Orthorhombic NbVW from first principles

The starting structure is a guess, made by putting other elements into another crystal's structure, and relaxing or resizing it with learned potentials.

Method
We optimised the atoms and lattice with plane-wave r2SCAN, keeping the symmetry. For comparison we relaxed it with the hybrid HSE06.

Computing times, on virtual CPUs of a shared AMD EPYC server
Method | k-points | One run
r2SCAN | 10×10×10 | 70 s on 1 CPU
r2SCAN+SOC | 10×10×10 | 1.9 min on 2 CPUs
HSE06 | 8×8×8 | 56 s on 6 CPUs
PBEsol+DMFT (w2dynamics) | 8×8×8 | not given
One run is the wall time to compute the 6-atom cell from scratch, at fixed geometry with those k-points, plus any analysis of its bands, orbitals and charges, which differs between methods. DMFT's k-points and times are for primitive cells, which can have fewer atoms, and one run covers its bands and all the iterations of its loop.

The plasma energy is the unscreened one, from the bands' slopes on the Fermi surface, which was sampled on a fine grid of its own, and not on the k-mesh. It is not the plasmon's energy, which is shifted by transitions between bands. Among metals that have been measured, Drude fits to optical data mostly come within 10% of such values for simple and noble metals. They are up to about 40% lower for transition metals and their compounds, and lower still for strongly correlated ones. The mean over directions is a root mean square. Spin-orbit coupling can matter with W: in tests on metals with 5d elements, it lowered the plasma energy by 5% typically and 17% at most. The resistivity is only the part that phonons cause in a perfect, ordered crystal, by the Boltzmann equation with harmonic phonons and no thermal expansion. In tests, half of 74 compounds measured 1.1 to 2 times r2SCAN's value, or 1.2 to 2.1 times PBEsol's, in part from their defects. A quarter measured more, carbides often several times as much, and a few about a third less than was computed. Spin-orbit coupling is left out, and can matter with W: in tests with Ta, W, Re, Ir and Pt, leaving it out put the resistivity 4 to 36% low. The mean over directions is the inverse of the mean conductivity, and is near a polycrystal's value. HSE06 tends to make a metal's bands too wide and its moments too large, so a GGA is often nearer to measurement.

Structure
Orthorhombic, Imma (No. 74), with a = 5.125 Å, b = 5.213 Å, c = 7.295 Å
V 4d (1/4, 1/4, 3/4)
Nb 4e (0, 1/4, 0.375)
W 4a (0, 0, 0)

Stability
At 0 K, r2SCAN finds no imaginary vibration in a supercell of 48 atoms.

Properties
Method | Formation energy (eV/atom) | Volume per atom (Å³) | Resistivity from phonons at 300 K (mean over directions), in μΩ cm | Drude plasma energy (mean over directions), in eV
r2SCAN | −0.071 | 16.24 | 15.2 | 4.33
HSE06 | −0.106 | 16.08 | n/a | n/a

It has no band gap in r2SCAN, and the states at the Fermi level are mainly V d, Nb d and W d. It has none in HSE06 either. Dynamical mean-field theory (PBEsol+DMFT in w2dynamics; U = 3 eV and J = 0.48 eV on Nb d; U = 4.9 eV and J = 0.64 eV on V d) describes the paramagnet at 600 K. Such results depend on U and J. The paramagnet is a Fermi liquid. It has a mass enhancement of 1.1 and no large unscreened d moment.